Relaxed structures: P4/mbm Mo3B2(100) on Fddd TiGe2(111)

4 cells of Mo3B2(100) on 3 of TiGe2(111), with [001] along [01-1]; the film is strained by −0.9% and −2.8% in the plane and +1.3% along its normal. The learned potential PET-MAD placed the film on the substrate, for up to three pairs of terminations. DFT then relaxed up to 6 Å on each side of the interface, with the rest of the substrate held and the rest of the film rigid, and the same atoms of each slab alone.

The interface (32 B, 36 Ge, 48 Mo and 18 Ti atoms), relaxed in r2SCAN+rVV10:
134
Lattice="-3.7083 4.8769 0 -11.2106 -4.8769 0 0 0 38.4" pbc="T T F"
Ge -9.914 -2.243 7.553
Ge -8.649 2.634 7.553
Ge -3.676 2.634 7.553
Ge -12.187 0.472 8.195
Ge -7.214 0.472 8.195
Ge -2.241 0.472 8.195
Ti -12.339 -2.051 8.618
Ti -7.366 -2.051 8.618
Ti -6.101 2.826 8.618
Ti -14.79 -0.048 9.506
Ti -9.817 -0.048 9.506
Ti -4.844 -0.048 9.506
Ge -9.825 -2.67 10.002
Ge -8.561 2.207 10.002
Ge -3.588 2.207 10.002
Ge -12.342 -0.67 10.807
Ge -7.369 -0.67 10.807
Ge -2.396 -0.67 10.807
Ge -12.318 -3.287 11.156
Ge -11.053 1.59 11.156
Ge -6.08 1.59 11.156
Ge -9.859 -1.315 12.169
Ge -4.886 -1.315 12.169
Ge -3.622 3.562 12.169
Ti -9.869 -3.931 12.453
Ti -8.604 0.946 12.453
Ti -3.632 0.946 12.453
Ti -7.395 -1.974 13.445
Ti -6.142 2.906 13.399
Ti -12.389 -1.96 13.463
Ge -6.172 0.338 13.749
Ge -11.171 0.309 13.811
Ge -1.201 0.331 13.843
Ge -8.683 2.229 14.622
Ge -9.92 -2.725 14.694
Ge -3.739 2.28 14.753
Ge -3.721 -0.452 15.015
Ge -8.673 -0.363 15.093
Ge -13.633 -0.432 15.248
Ti -6.254 -1.007 16.131
Ge -1.365 1.697 16.123
Ti -10.975 -1.077 16.244
Ge -6.287 1.645 16.162
Ge -10.915 1.484 16.312
Ti -5.076 3.919 16.429
Ti -3.838 0.942 17.094
Ti -10.195 -3.741 17.329
Ge -8.574 -1.743 17.596
Ge -4.043 -1.713 17.819
Ti -8.588 0.776 17.847
Ge -12.385 -0.766 18.217
Ge -6.007 0.122 18.354
Ge -1.04 0.141 18.793
Ge -3.027 2.582 18.824
Mo -5.527 2.533 19.443
Mo -10.165 -1.147 19.455
Mo -8.331 -3.539 19.576
Mo -3.583 0.117 19.568
B -8.537 0.204 20.279
B -6.643 -2.208 20.4
B -1.929 1.415 20.438
B -3.832 3.846 20.445
Mo -8.048 2.503 20.619
Mo -10.826 -3.583 20.672
Mo -12.741 -1.188 20.738
Mo -6.188 0.079 20.792
Mo -8.539 -1.772 21.586
Mo -10.411 0.651 21.567
Mo -2.023 -0.588 21.668
Mo -3.903 1.856 21.659
B -10.812 -1.606 21.913
B -4.29 -0.409 21.941
B -12.665 0.829 21.931
B -6.167 2.06 21.919
Mo -6.085 -1.824 22.648
Mo -7.966 0.644 22.619
Mo -1.404 1.84 22.658
Mo -3.27 4.297 22.663
B -7.897 -3.223 23.334
B -9.758 -0.784 23.33
B -3.232 0.431 23.365
B -5.083 2.862 23.373
Mo -10.157 -3.038 23.694
Mo -12.015 -0.604 23.703
Mo -5.5 0.609 23.718
Mo -7.346 3.045 23.7
Mo -7.828 -1.206 24.636
Mo -9.68 1.224 24.644
Mo -3.143 2.447 24.647
Mo -1.287 0.011 24.657
B -12.087 -2.609 25.01
B -5.562 -1.392 25.01
B -13.941 -0.17 25.011
B -7.416 1.044 25.006
Mo -8.431 -3.633 25.699
Mo -10.285 -1.195 25.699
Mo -3.753 0.025 25.699
Mo -5.607 2.463 25.699
B -6.626 -2.221 26.382
B -8.48 0.217 26.382
B -1.948 1.437 26.382
B -3.802 3.875 26.382
Mo -10.876 -3.605 26.733
Mo -12.73 -1.166 26.733
Mo -6.198 0.053 26.733
Mo -8.052 2.491 26.733
Mo -8.579 -1.805 27.655
Mo -2.046 -0.586 27.655
Mo -10.433 0.633 27.655
Mo -3.901 1.852 27.655
B -10.841 -1.625 28.133
B -4.309 -0.406 28.133
B -12.695 0.813 28.133
B -6.163 2.032 28.133
Mo -6.113 -1.819 28.702
Mo -7.967 0.62 28.702
Mo -1.435 1.839 28.702
Mo -3.289 4.277 28.702
B -7.91 -3.222 29.432
B -9.764 -0.783 29.432
B -3.232 0.436 29.432
B -5.086 2.875 29.432
Mo -10.159 -3.038 29.877
Mo -12.014 -0.599 29.877
Mo -5.481 0.62 29.877
Mo -7.335 3.059 29.877
Mo -7.801 -1.189 30.579
Mo -1.268 0.031 30.579
Mo -9.655 1.25 30.579
Mo -3.123 2.469 30.579
B -12.162 -2.659 30.878
B -5.63 -1.44 30.878
B -14.017 -0.221 30.878
B -7.484 0.999 30.878

The strained slab of P4/mbm Mo3B2(100) alone (32 B and 48 Mo atoms), relaxed in r2SCAN+rVV10:
80
Lattice="-3.7083 4.8769 0 -11.2106 -4.8769 0 0 0 25.6" pbc="T T F"
Mo -8.373 -3.599 7.173
Mo -10.227 -1.16 7.173
Mo -3.695 0.059 7.173
Mo -5.549 2.497 7.173
B -6.68 -2.272 7.916
B -8.534 0.166 7.916
B -2.001 1.385 7.916
B -3.856 3.824 7.916
Mo -10.895 -3.616 8.237
Mo -12.749 -1.177 8.237
Mo -6.217 0.042 8.237
Mo -8.071 2.48 8.237
Mo -8.59 -1.817 9.099
Mo -2.057 -0.597 9.099
Mo -10.444 0.622 9.099
Mo -3.912 1.841 9.099
B -10.856 -1.64 9.456
B -4.323 -0.42 9.456
B -12.71 0.799 9.456
B -6.177 2.018 9.456
Mo -6.123 -1.83 10.16
Mo -7.977 0.608 10.16
Mo -1.445 1.828 10.16
Mo -3.299 4.266 10.16
B -7.926 -3.242 10.864
B -9.781 -0.803 10.864
B -3.248 0.416 10.864
B -5.102 2.855 10.864
Mo -10.186 -3.058 11.217
Mo -12.04 -0.619 11.217
Mo -5.508 0.6 11.217
Mo -7.362 3.038 11.217
Mo -7.848 -1.229 12.154
Mo -1.315 -0.01 12.154
Mo -9.702 1.209 12.154
Mo -3.17 2.429 12.154
B -12.115 -2.629 12.526
B -5.583 -1.41 12.526
B -13.969 -0.191 12.526
B -7.437 1.029 12.526
Mo -8.457 -3.652 13.211
Mo -10.311 -1.214 13.211
Mo -3.778 0.006 13.211
Mo -5.633 2.444 13.211
B -6.651 -2.24 13.894
B -8.505 0.198 13.894
B -1.973 1.417 13.894
B -3.827 3.856 13.894
Mo -10.902 -3.624 14.245
Mo -12.756 -1.186 14.245
Mo -6.223 0.034 14.245
Mo -8.077 2.472 14.245
Mo -8.604 -1.824 15.166
Mo -2.072 -0.605 15.166
Mo -10.458 0.614 15.166
Mo -3.926 1.833 15.166
B -10.867 -1.644 15.644
B -4.334 -0.425 15.644
B -12.721 0.794 15.644
B -6.189 2.013 15.644
Mo -6.138 -1.838 16.214
Mo -7.992 0.6 16.214
Mo -1.46 1.82 16.214
Mo -3.314 4.258 16.214
B -7.935 -3.241 16.944
B -9.789 -0.802 16.944
B -3.257 0.417 16.944
B -5.111 2.856 16.944
Mo -10.185 -3.057 17.389
Mo -12.039 -0.618 17.389
Mo -5.507 0.601 17.389
Mo -7.361 3.039 17.389
Mo -7.826 -1.208 18.091
Mo -1.294 0.012 18.091
Mo -9.68 1.231 18.091
Mo -3.148 2.45 18.091
B -12.188 -2.678 18.39
B -5.655 -1.459 18.39
B -14.042 -0.24 18.39
B -7.51 0.98 18.39

The interface (32 B, 36 Ge, 48 Mo and 18 Ti atoms), relaxed in r2SCAN+rVV10:
134
Lattice="-3.7083 4.8769 0 -11.2106 -4.8769 0 0 0 36" pbc="T T F"
Ge -9.914 -2.243 6.502
Ge -8.649 2.634 6.502
Ge -3.676 2.634 6.502
Ge -12.187 0.472 7.143
Ge -7.214 0.472 7.143
Ge -2.241 0.472 7.143
Ti -12.339 -2.051 7.567
Ti -7.366 -2.051 7.567
Ti -6.101 2.826 7.567
Ti -14.79 -0.048 8.454
Ti -9.817 -0.048 8.454
Ti -4.844 -0.048 8.454
Ge -9.825 -2.67 8.951
Ge -8.561 2.207 8.951
Ge -3.588 2.207 8.951
Ge -12.342 -0.67 9.755
Ge -7.369 -0.67 9.755
Ge -2.396 -0.67 9.755
Ge -12.318 -3.287 10.105
Ge -11.053 1.59 10.105
Ge -6.08 1.59 10.105
Ge -9.859 -1.315 11.118
Ge -4.886 -1.315 11.118
Ge -3.622 3.562 11.118
Ti -9.869 -3.931 11.401
Ti -8.604 0.946 11.401
Ti -3.632 0.946 11.401
Ti -12.374 -1.955 12.373
Ti -7.42 -1.949 12.365
Ti -6.127 2.914 12.37
Ge -11.146 0.328 12.714
Ge -6.191 0.31 12.664
Ge -1.202 0.354 12.72
Ge -3.709 2.205 13.639
Ge -9.985 -2.623 13.702
Ge -8.637 2.189 13.695
Ge -13.671 -0.423 14.037
Ge -3.671 -0.404 14.011
Ge -8.672 -0.365 14.144
Ge -7.568 -3.122 14.876
Ge -6.119 1.595 14.944
Ti -6.084 -0.912 15.115
Ge -1.294 1.655 15.126
Ti -4.936 3.946 15.127
Ti -11.271 -0.955 15.229
Ti -10.066 -3.954 16.257
Ti -3.858 0.79 16.294
Ti -8.659 0.9 16.521
Ge -2.875 3.193 16.685
Ge -6.621 3.033 16.84
Ge -9.589 -1.44 17.166
Ge -7.048 -1.462 17.256
Ge -11.174 0.79 17.274
Ge -1.631 0.495 17.684
Mo -4.611 -1.556 18.585
Mo -12.932 -0.438 18.638
Mo -6.357 0.874 18.561
Mo -11.053 -2.844 18.715
B -8.552 1.114 18.993
B -2.029 2.295 19.002
B -3.869 4.711 19.069
B -6.706 -1.282 19.224
Mo -8.448 -2.706 19.317
Mo -3.783 0.883 19.361
Mo -5.679 3.333 19.406
Mo -10.285 -0.273 19.464
B -7.494 1.945 20.223
B -10.303 -4.199 20.284
B -12.171 -1.746 20.282
B -5.618 -0.458 20.305
Mo -7.933 -0.329 20.728
Mo -1.411 0.847 20.73
Mo -9.778 2.09 20.719
Mo -3.271 3.251 20.679
Mo -10.212 -2.151 21.507
Mo -3.686 -0.916 21.482
Mo -12.075 0.3 21.493
Mo -5.547 1.52 21.504
B -7.985 -2.342 21.918
B -9.846 0.094 21.944
B -3.318 1.303 21.934
B -5.161 3.748 21.934
Mo -10.834 -4.587 22.61
Mo -12.693 -2.148 22.604
Mo -6.159 -0.914 22.622
Mo -8.014 1.531 22.61
B -9.038 -3.162 23.255
B -10.895 -0.725 23.253
B -4.362 0.497 23.256
B -6.214 2.938 23.253
Mo -8.615 -0.89 23.696
Mo -2.089 0.325 23.697
Mo -10.475 1.544 23.693
Mo -3.942 2.765 23.686
Mo -10.966 -2.733 24.59
Mo -4.434 -1.514 24.59
Mo -12.82 -0.294 24.59
Mo -6.288 0.925 24.59
B -6.701 -1.337 24.987
B -8.555 1.101 24.987
B -2.023 2.321 24.987
B -3.877 4.759 24.987
Mo -8.507 -2.749 25.616
Mo -10.361 -0.31 25.616
Mo -3.828 0.909 25.616
Mo -5.683 3.347 25.616
B -10.327 -4.173 26.321
B -12.181 -1.735 26.321
B -5.649 -0.515 26.321
B -7.503 1.923 26.321
Mo -7.882 -0.316 26.755
Mo -1.35 0.903 26.755
Mo -9.736 2.122 26.755
Mo -3.204 3.342 26.755
Mo -10.27 -2.181 27.559
Mo -3.737 -0.962 27.559
Mo -12.124 0.257 27.559
Mo -5.591 1.477 27.559
B -7.972 -2.335 27.945
B -9.826 0.104 27.945
B -3.294 1.323 27.945
B -5.148 3.761 27.945
Mo -10.842 -4.583 28.793
Mo -12.696 -2.145 28.793
Mo -6.164 -0.926 28.793
Mo -8.018 1.513 28.793
B -9.02 -3.141 29.175
B -10.874 -0.703 29.175
B -4.342 0.517 29.175
B -6.196 2.955 29.175
Mo -8.723 -0.979 29.548
Mo -2.19 0.24 29.548
Mo -10.577 1.459 29.548
Mo -4.044 2.679 29.548

The strained slab of P4/mbm Mo3B2(100) alone (32 B and 48 Mo atoms), relaxed in r2SCAN+rVV10:
80
Lattice="-3.7083 4.8769 0 -11.2106 -4.8769 0 0 0 24" pbc="T T F"
Mo -11.034 -2.759 6.593
Mo -4.501 -1.54 6.593
Mo -12.888 -0.32 6.593
Mo -6.355 0.899 6.593
B -6.689 -1.292 6.932
B -8.543 1.146 6.932
B -2.011 2.365 6.932
B -3.865 4.804 6.932
Mo -8.489 -2.715 7.288
Mo -10.343 -0.276 7.288
Mo -3.811 0.943 7.288
Mo -5.665 3.381 7.288
B -10.334 -4.152 8.181
B -12.188 -1.713 8.181
B -5.656 -0.494 8.181
B -7.51 1.945 8.181
Mo -7.969 -0.356 8.581
Mo -1.437 0.864 8.581
Mo -9.823 2.083 8.581
Mo -3.291 3.302 8.581
Mo -10.23 -2.123 9.356
Mo -3.697 -0.904 9.356
Mo -12.084 0.315 9.356
Mo -5.552 1.534 9.356
B -8 -2.325 9.815
B -9.854 0.114 9.815
B -3.321 1.333 9.815
B -5.176 3.771 9.815
Mo -10.855 -4.555 10.485
Mo -12.709 -2.117 10.485
Mo -6.176 -0.897 10.485
Mo -8.03 1.541 10.485
B -9.054 -3.143 11.133
B -10.908 -0.705 11.133
B -4.376 0.515 11.133
B -6.23 2.953 11.133
Mo -8.639 -0.875 11.565
Mo -2.106 0.344 11.565
Mo -10.493 1.563 11.565
Mo -3.961 2.782 11.565
Mo -10.981 -2.711 12.465
Mo -4.449 -1.492 12.465
Mo -12.835 -0.272 12.465
Mo -6.303 0.947 12.465
B -6.716 -1.315 12.861
B -8.57 1.123 12.861
B -2.038 2.343 12.861
B -3.892 4.781 12.861
Mo -8.522 -2.727 13.49
Mo -10.376 -0.288 13.49
Mo -3.844 0.931 13.49
Mo -5.698 3.369 13.49
B -10.342 -4.151 14.196
B -12.196 -1.713 14.196
B -5.664 -0.493 14.196
B -7.518 1.945 14.196
Mo -7.897 -0.294 14.629
Mo -1.365 0.925 14.629
Mo -9.752 2.144 14.629
Mo -3.219 3.363 14.629
Mo -10.285 -2.159 15.434
Mo -3.752 -0.94 15.434
Mo -12.139 0.279 15.434
Mo -5.606 1.499 15.434
B -7.987 -2.313 15.819
B -9.841 0.126 15.819
B -3.309 1.345 15.819
B -5.163 3.783 15.819
Mo -10.857 -4.561 16.668
Mo -12.711 -2.123 16.668
Mo -6.179 -0.904 16.668
Mo -8.033 1.535 16.668
B -9.035 -3.119 17.049
B -10.889 -0.681 17.049
B -4.357 0.539 17.049
B -6.211 2.977 17.049
Mo -8.738 -0.957 17.423
Mo -2.205 0.262 17.423
Mo -10.592 1.481 17.423
Mo -4.06 2.7 17.423

The interface (32 B, 36 Ge, 48 Mo and 18 Ti atoms), relaxed in r2SCAN+rVV10:
134
Lattice="-3.7083 4.8769 0 -11.2106 -4.8769 0 0 0 38.4" pbc="T T F"
Ge -9.914 -2.243 7.629
Ge -8.649 2.634 7.629
Ge -3.676 2.634 7.629
Ge -12.187 0.472 8.27
Ge -7.214 0.472 8.27
Ge -2.241 0.472 8.27
Ti -12.339 -2.051 8.693
Ti -7.366 -2.051 8.693
Ti -6.101 2.826 8.693
Ti -14.79 -0.048 9.581
Ti -9.817 -0.048 9.581
Ti -4.844 -0.048 9.581
Ge -9.825 -2.67 10.077
Ge -8.561 2.207 10.077
Ge -3.588 2.207 10.077
Ge -12.342 -0.67 10.882
Ge -7.369 -0.67 10.882
Ge -2.396 -0.67 10.882
Ge -12.318 -3.287 11.231
Ge -11.053 1.59 11.231
Ge -6.08 1.59 11.231
Ge -9.859 -1.315 12.245
Ge -4.886 -1.315 12.245
Ge -3.622 3.562 12.245
Ti -9.869 -3.931 12.528
Ti -8.604 0.946 12.528
Ti -3.632 0.946 12.528
Ti -12.36 -1.985 13.507
Ti -7.407 -1.962 13.508
Ti -6.143 2.931 13.474
Ge -11.143 0.339 13.84
Ge -6.185 0.33 13.828
Ge -1.205 0.305 13.864
Ge -9.927 -2.661 14.759
Ge -8.694 2.244 14.809
Ge -3.661 2.204 14.772
Ge -13.636 -0.4 15.116
Ge -8.719 -0.397 15.168
Ge -3.661 -0.364 15.245
Ge -6.21 1.773 15.955
Ge -12.237 -3.381 16.246
Ge -7.557 -3.23 16.187
Ti -11.231 -0.992 16.23
Ti -6.314 -0.97 16.269
Ti -4.786 3.861 16.367
Ti -8.823 0.982 17.354
Ti -9.943 -4.081 17.503
Ti -3.723 0.836 17.57
Ge -13.487 -1.843 17.651
Ge -9.197 -1.658 17.983
Ge -4.742 -1.472 18.152
Ge -6.388 0.848 18.236
Ge -11.062 0.189 18.524
Ge -5.814 3.786 18.69
B -7.793 1.922 19.482
B -12.391 -1.506 19.569
B -10.599 -4.002 19.669
B -5.928 -0.512 19.755
Mo -1.594 1.168 19.799
Mo -3.482 3.558 19.802
Mo -6.333 -2.714 19.889
Mo -8.163 -0.284 19.897
Mo -10.4 -1.959 20.642
Mo -5.74 1.688 20.624
Mo -3.888 -0.754 20.657
Mo -12.305 0.47 20.734
B -3.512 1.513 21.06
B -5.358 3.969 21.114
B -8.193 -2.202 21.164
B -10.04 0.253 21.188
Mo -8.244 1.688 21.744
Mo -11.078 -4.384 21.797
Mo -12.919 -1.956 21.775
Mo -6.391 -0.767 21.862
B -4.579 0.669 22.415
B -6.433 3.101 22.411
B -9.273 -2.983 22.46
B -11.117 -0.574 22.455
Mo -2.33 0.486 22.837
Mo -4.176 2.915 22.833
Mo -8.853 -0.735 22.884
Mo -10.701 1.694 22.887
Mo -11.201 -2.558 23.781
Mo -4.633 -1.347 23.756
Mo -13.048 -0.118 23.776
Mo -6.498 1.103 23.753
B -0.398 0.053 24.143
B -8.765 1.281 24.149
B -2.249 2.496 24.139
B -6.915 -1.161 24.165
Mo -8.735 -2.582 24.834
Mo -10.589 -0.144 24.834
Mo -4.057 1.076 24.834
Mo -5.911 3.514 24.834
B -10.541 -3.997 25.518
B -12.396 -1.558 25.518
B -5.863 -0.339 25.518
B -7.717 2.099 25.518
Mo -6.275 -2.599 25.875
Mo -8.129 -0.161 25.875
Mo -1.597 1.058 25.875
Mo -3.451 3.497 25.875
Mo -10.467 -1.991 26.812
Mo -3.934 -0.772 26.812
Mo -12.321 0.447 26.812
Mo -5.789 1.667 26.812
B -8.205 -2.172 27.166
B -10.059 0.267 27.166
B -3.527 1.486 27.166
B -5.381 3.925 27.166
Mo -11.079 -4.414 27.866
Mo -12.934 -1.975 27.866
Mo -6.401 -0.756 27.866
Mo -8.255 1.682 27.866
B -9.314 -3.037 28.598
B -11.168 -0.599 28.598
B -4.636 0.621 28.598
B -6.49 3.059 28.598
Mo -8.888 -0.766 28.936
Mo -2.356 0.454 28.936
Mo -10.742 1.673 28.936
Mo -4.21 2.892 28.936
Mo -11.22 -2.582 29.818
Mo -4.688 -1.363 29.818
Mo -13.074 -0.144 29.818
Mo -6.542 1.076 29.818
B -6.963 -1.206 30.132
B -0.431 0.013 30.132
B -8.817 1.232 30.132
B -2.285 2.451 30.132
Mo -8.643 -2.517 30.832
Mo -10.497 -0.079 30.832
Mo -3.964 1.14 30.832
Mo -5.818 3.579 30.832

The strained slab of P4/mbm Mo3B2(100) alone (32 B and 48 Mo atoms), relaxed in r2SCAN+rVV10:
80
Lattice="-3.7083 4.8769 0 -11.2106 -4.8769 0 0 0 25.6" pbc="T T F"
B -10.598 -4.034 7.166
B -12.452 -1.596 7.166
B -5.92 -0.377 7.166
B -7.774 2.062 7.166
Mo -6.24 -2.561 7.511
Mo -8.095 -0.122 7.512
Mo -1.562 1.097 7.512
Mo -3.416 3.535 7.511
Mo -10.468 -1.993 8.234
Mo -3.936 -0.774 8.234
Mo -12.322 0.445 8.234
Mo -5.79 1.664 8.234
B -8.221 -2.179 8.617
B -10.075 0.259 8.617
B -3.543 1.479 8.617
B -5.397 3.917 8.617
Mo -11.088 -4.421 9.364
Mo -12.942 -1.983 9.364
Mo -6.41 -0.764 9.364
Mo -8.264 1.675 9.364
B -9.265 -2.99 9.966
B -11.119 -0.552 9.966
B -4.587 0.667 9.966
B -6.441 3.106 9.966
Mo -8.868 -0.742 10.431
Mo -2.336 0.477 10.432
Mo -10.722 1.696 10.432
Mo -4.19 2.916 10.432
Mo -11.178 -2.547 11.334
Mo -4.646 -1.327 11.334
Mo -13.032 -0.108 11.334
Mo -6.5 1.111 11.334
B -6.928 -1.163 11.703
B -0.396 0.056 11.703
B -8.783 1.275 11.703
B -2.25 2.494 11.703
Mo -8.742 -2.583 12.392
Mo -10.596 -0.145 12.392
Mo -4.064 1.074 12.392
Mo -5.918 3.513 12.392
B -10.549 -3.998 13.076
B -12.403 -1.559 13.076
B -5.87 -0.34 13.076
B -7.724 2.098 13.076
Mo -6.282 -2.601 13.432
Mo -8.136 -0.162 13.432
Mo -1.604 1.057 13.432
Mo -3.458 3.496 13.432
Mo -10.474 -1.992 14.37
Mo -3.942 -0.773 14.37
Mo -12.328 0.446 14.37
Mo -5.796 1.665 14.37
B -8.212 -2.173 14.723
B -10.066 0.266 14.723
B -3.534 1.485 14.723
B -5.388 3.923 14.723
Mo -11.086 -4.415 15.423
Mo -12.941 -1.977 15.423
Mo -6.408 -0.757 15.423
Mo -8.262 1.681 15.423
B -9.321 -3.038 16.156
B -11.175 -0.6 16.156
B -4.643 0.619 16.156
B -6.497 3.058 16.156
Mo -8.895 -0.767 16.493
Mo -2.363 0.452 16.493
Mo -10.749 1.672 16.493
Mo -4.217 2.891 16.493
Mo -11.227 -2.583 17.376
Mo -4.695 -1.364 17.376
Mo -13.081 -0.145 17.376
Mo -6.549 1.074 17.376
B -6.97 -1.207 17.69
B -0.438 0.012 17.69
B -8.824 1.231 17.69
B -2.292 2.45 17.69
Mo -8.649 -2.518 18.39
Mo -10.504 -0.08 18.39
Mo -3.971 1.139 18.39
Mo -5.825 3.578 18.39
